Relaxed structures from a DFT study of these cases:
- the Mo-O pair (Mo on Cu's site and interstitial O) in Cu (Fm-3m); 108-site supercell
- Mo on Cu's site in Cu (Fm-3m); 108-site supercell
- interstitial O in Cu (Fm-3m); 108-site supercell

They can include metastable forms, forms that only their symmetry keeps from distorting, and reference structures, such as a clean host or a free molecule. Many lattices were held, and may come from another functional. Learned potentials proposed many of the starting structures, and made any amorphous part.

A supercell with Mo in place of Cu and interstitial O (107 Cu, 1 Mo and 1 O atoms), relaxed in r2SCAN:
109
Lattice="0 0 10.7158 10.7158 0 0 0 10.7158 0" pbc="T T T"
Cu 1.786 0 1.782
Cu 5.134 0 1.802
O 7.144 0 1.811
Cu 9.154 0 1.802
Cu 0.041 1.828 1.792
Cu 3.531 1.828 1.792
Cu 7.144 2.01 1.802
Cu 1.786 3.592 1.792
Cu 5.316 3.613 1.792
Cu 8.972 3.613 1.792
Cu 0.02 5.358 1.792
Cu 3.552 5.358 1.792
Cu 7.144 5.358 1.782
Cu 1.786 7.124 1.792
Cu 5.316 7.103 1.792
Cu 8.972 7.103 1.792
Cu 7.144 8.706 1.802
Cu 0.041 8.888 1.792
Cu 3.531 8.888 1.792
Cu 0.035 0 3.607
Cu 3.537 0 3.607
Cu 1.786 1.8 3.591
Cu 5.329 1.815 3.601
Cu 8.959 1.815 3.601
Cu 0.014 3.586 3.588
Cu 3.558 3.586 3.588
Cu 7.144 3.607 3.607
Cu 1.786 5.358 3.582
Cu 5.344 5.358 3.591
Cu 8.944 5.358 3.591
Cu 0.014 7.13 3.588
Cu 3.558 7.13 3.588
Cu 7.144 7.109 3.607
Cu 1.786 8.916 3.591
Cu 5.329 8.901 3.601
Cu 8.959 8.901 3.601
Cu 7.144 0 3.788
Cu 1.786 0 5.36
Cu 5.321 0 5.39
Cu 8.966 0 5.39
Cu 0.014 1.801 5.372
Cu 3.558 1.801 5.372
Cu 7.144 1.822 5.39
Cu 1.786 3.582 5.362
Cu 5.343 3.585 5.372
Cu 8.945 3.585 5.372
Cu 0.01 5.358 5.362
Cu 3.562 5.358 5.362
Cu 7.144 5.358 5.36
Cu 1.786 7.133 5.362
Cu 5.343 7.13 5.372
Cu 8.945 7.13 5.372
Cu 0.014 8.915 5.372
Cu 3.558 8.915 5.372
Cu 7.144 8.893 5.39
Cu 0.034 0 7.128
Cu 3.538 0 7.128
Cu 1.786 1.799 7.134
Cu 5.342 1.802 7.141
Cu 8.946 1.802 7.141
Cu 0.012 3.583 7.137
Cu 3.56 3.583 7.137
Cu 7.144 3.605 7.128
Cu 1.786 5.358 7.136
Cu 5.345 5.358 7.134
Cu 8.943 5.358 7.134
Cu 0.012 7.132 7.137
Cu 3.56 7.132 7.137
Cu 7.144 7.11 7.128
Cu 1.786 8.917 7.134
Cu 5.342 8.914 7.141
Cu 8.946 8.914 7.141
Cu 7.144 0 7.152
Cu 1.786 0 8.912
Cu 5.298 0 8.879
Cu 8.99 0 8.879
Cu 0.027 1.806 8.905
Cu 3.545 1.806 8.905
Cu 7.144 1.846 8.879
Cu 1.786 3.585 8.917
Cu 5.338 3.599 8.905
Cu 8.95 3.599 8.905
Cu 0.013 5.358 8.917
Cu 3.559 5.358 8.917
Cu 7.144 5.358 8.912
Cu 1.786 7.13 8.917
Cu 5.338 7.117 8.905
Cu 8.95 7.117 8.905
Cu 0.027 8.91 8.905
Cu 3.545 8.91 8.905
Cu 7.144 8.87 8.879
Mo 7.144 0 10.62
Cu 0.03 0 10.683
Cu 3.542 0 10.683
Cu 1.786 1.8 10.703
Cu 5.303 1.84 10.68
Cu 8.984 1.84 10.68
Cu 0.023 3.595 10.702
Cu 3.549 3.595 10.702
Cu 7.144 3.602 10.683
Cu 1.786 5.358 10.708
Cu 5.344 5.358 10.703
Cu 8.943 5.358 10.703
Cu 0.023 7.121 10.702
Cu 3.549 7.121 10.702
Cu 7.144 7.114 10.683
Cu 1.786 8.916 10.703
Cu 5.303 8.875 10.68
Cu 8.984 8.875 10.68

A supercell with Mo in place of Cu and interstitial O (107 Cu, 1 Mo and 1 O atoms), relaxed in r2SCAN:
109
Lattice="0 0 10.7158 10.7158 0 0 0 10.7158 0" pbc="T T T"
Cu 5.341 1.803 0.003
Mo 7.203 10.657 0.059
O 8.299 9.561 1.155
Cu 1.788 0.012 1.786
Cu 5.287 0.026 1.822
Cu 3.548 1.809 1.792
Cu 0.1 1.883 1.796
Cu 7.118 1.856 1.822
Cu 1.809 3.6 1.79
Cu 5.334 3.596 1.792
Cu 8.944 3.58 1.8
Cu 0.018 5.345 1.793
Cu 3.544 5.335 1.79
Cu 7.132 5.356 1.786
Cu 5.26 7.044 1.796
Cu 1.798 7.126 1.793
Cu 8.94 7.082 1.796
Cu 0.062 8.92 1.796
Cu 3.564 8.916 1.8
Cu 9.115 0.312 1.971
Cu 6.832 8.745 1.971
Cu 0.06 0.008 3.632
Cu 3.542 0.016 3.591
Cu 7.115 0.029 3.611
Cu 1.804 1.81 3.597
Cu 5.334 1.809 3.584
Cu 0.024 3.597 3.596
Cu 3.565 3.579 3.586
Cu 7.128 3.602 3.591
Cu 5.334 5.34 3.597
Cu 8.937 5.345 3.59
Cu 1.784 5.36 3.584
Cu 3.547 7.119 3.596
Cu 7.136 7.084 3.632
Cu 10.714 7.146 3.57
Cu 1.798 8.922 3.59
Cu 8.94 8.92 3.634
Cu 8.94 1.883 3.672
Cu 5.26 8.92 3.672
Cu 1.802 0.013 5.374
Cu 5.336 0.018 5.373
Cu 8.93 0.012 5.359
Cu 0.025 1.81 5.376
Cu 3.572 1.8 5.371
Cu 7.125 1.808 5.373
Cu 1.796 3.581 5.367
Cu 5.343 3.572 5.371
Cu 8.934 3.6 5.381
Cu 3.563 5.348 5.367
Cu 7.131 5.342 5.374
Cu 0.012 5.36 5.356
Cu 1.784 7.132 5.356
Cu 5.334 7.118 5.376
Cu 8.937 7.126 5.37
Cu 0.018 8.922 5.37
Cu 3.544 8.926 5.381
Cu 7.132 8.93 5.359
Cu 0.019 0.016 7.114
Cu 3.567 0.01 7.139
Cu 7.138 0.006 7.134
Cu 1.799 1.8 7.144
Cu 5.351 1.793 7.149
Cu 8.936 1.809 7.12
Cu 0.015 3.579 7.137
Cu 3.572 3.572 7.144
Cu 7.134 3.577 7.139
Cu 1.796 5.348 7.135
Cu 5.343 5.345 7.144
Cu 8.934 5.335 7.116
Cu 0.024 7.119 7.119
Cu 3.565 7.129 7.137
Cu 7.128 7.125 7.114
Cu 1.809 8.926 7.116
Cu 5.334 8.924 7.12
Cu 8.944 8.916 7.136
Cu 8.94 7.044 8.832
Cu 0.1 8.92 8.832
Cu 1.801 0.018 8.908
Cu 8.966 0.026 8.859
Cu 0.012 1.809 8.906
Cu 3.577 1.793 8.923
Cu 7.147 1.803 8.913
Cu 1.799 3.572 8.915
Cu 5.351 3.566 8.923
Cu 8.936 3.596 8.906
Cu 0.025 5.34 8.906
Cu 3.572 5.345 8.915
Cu 7.125 5.343 8.908
Cu 1.804 7.118 8.906
Cu 5.334 7.132 8.906
Cu 3.548 8.924 8.906
Cu 7.118 8.894 8.859
Cu 5.341 10.712 8.913
Cu 9.115 8.745 10.404
Cu 0.039 0.029 10.687
Cu 3.562 0.006 10.71
Cu 1.801 1.808 10.697
Cu 8.966 1.856 10.69
Cu 0.019 3.602 10.7
Cu 3.567 3.577 10.706
Cu 7.138 3.581 10.71
Cu 1.802 5.342 10.703
Cu 5.336 5.343 10.697
Cu 8.93 5.356 10.704
Cu 0.06 7.084 10.708
Cu 3.542 7.125 10.7
Cu 7.115 7.105 10.687
Cu 1.788 8.93 10.704
Cu 5.287 8.894 10.69

A supercell with Mo in place of Cu and interstitial O (107 Cu, 1 Mo and 1 O atoms), relaxed in r2SCAN:
109
Lattice="0 0 10.7158 10.7158 0 0 0 10.7158 0" pbc="T T T"
Mo 7.187 0 0.03
Cu 10.679 0 0.039
Cu 1.762 1.806 0.026
Cu 5.355 1.84 0.024
Cu 8.96 1.836 0.012
Cu 0.004 3.599 0.009
Cu 3.561 3.609 0.028
Cu 7.154 3.591 0.009
Cu 1.777 5.358 0.012
Cu 5.366 5.358 0.013
Cu 8.934 5.358 0.007
Cu 0.004 7.117 0.009
Cu 3.561 7.107 0.028
Cu 7.154 7.125 0.009
Cu 1.762 8.91 0.026
Cu 5.355 8.876 0.024
Cu 8.96 8.879 0.012
Cu 3.587 0 0.17
Cu 1.76 0 1.814
Cu 5.36 0 1.843
Cu 8.969 0 1.844
Cu -0.001 1.806 1.807
Cu 3.561 1.818 1.82
Cu 7.157 1.83 1.829
Cu 1.777 3.588 1.801
Cu 5.36 3.595 1.806
Cu 8.939 3.591 1.802
Cu 3.567 5.358 1.801
Cu 7.152 5.358 1.796
Cu 10.714 5.358 1.8
Cu 1.777 7.127 1.801
Cu 5.36 7.121 1.806
Cu 8.939 7.125 1.802
Cu -0.001 8.909 1.807
Cu 3.561 8.898 1.82
Cu 7.157 8.885 1.829
Cu 0.008 0 3.594
Cu 3.561 0 3.59
Cu 7.158 0 3.571
Cu 1.774 1.8 3.577
Cu 5.361 1.809 3.578
Cu 8.941 1.804 3.585
Cu -0.001 3.584 3.577
Cu 3.568 3.588 3.575
Cu 7.152 3.595 3.586
Cu 1.78 5.358 3.575
Cu 5.36 5.358 3.58
Cu 8.936 5.358 3.578
Cu -0.001 7.132 3.577
Cu 3.568 7.128 3.575
Cu 7.152 7.121 3.586
Cu 1.774 8.915 3.577
Cu 5.361 8.907 3.578
Cu 8.941 8.912 3.585
Cu 1.767 0 5.337
Cu 5.391 0 5.322
Cu 8.928 0 5.342
Cu 3.569 1.82 5.33
Cu 7.155 1.799 5.345
Cu 10.71 1.803 5.348
Cu 1.779 3.587 5.347
Cu 5.364 3.588 5.346
Cu 3.569 5.358 5.345
Cu 10.714 5.358 5.35
Cu 1.779 7.129 5.347
Cu 5.364 7.128 5.346
Cu 3.569 8.896 5.33
Cu 7.155 8.917 5.345
Cu 10.71 8.913 5.348
Cu 8.935 3.586 5.351
Cu 7.153 5.358 5.353
Cu 8.935 7.13 5.351
Cu 3.591 0 6.953
Cu 7.171 0 7.112
Cu 10.694 0 7.092
Cu 1.763 1.813 7.115
Cu 5.375 1.819 7.11
Cu 8.934 1.807 7.12
Cu 3.569 3.604 7.113
Cu 7.154 3.594 7.123
Cu 10.71 3.589 7.129
Cu 1.777 5.358 7.127
Cu 5.366 5.358 7.124
Cu 8.934 5.358 7.131
Cu 3.569 7.112 7.113
Cu 7.154 7.122 7.123
Cu 10.71 7.127 7.129
Cu 1.763 8.903 7.115
Cu 5.375 8.897 7.11
Cu 8.934 8.909 7.12
Cu 1.562 0 8.931
O 3.503 0 8.904
Cu 5.48 0 8.903
Cu 8.978 0 8.897
Cu 7.165 1.833 8.902
Cu 10.692 1.835 8.921
Cu 3.563 1.97 8.927
Cu 1.757 3.607 8.925
Cu 5.375 3.611 8.92
Cu 8.931 3.596 8.921
Cu 3.566 5.358 8.926
Cu 7.153 5.358 8.927
Cu 10.705 5.358 8.924
Cu 1.757 7.109 8.925
Cu 5.375 7.105 8.92
Cu 8.931 7.12 8.921
Cu 3.563 8.746 8.927
Cu 7.165 8.882 8.902
Cu 10.692 8.881 8.921
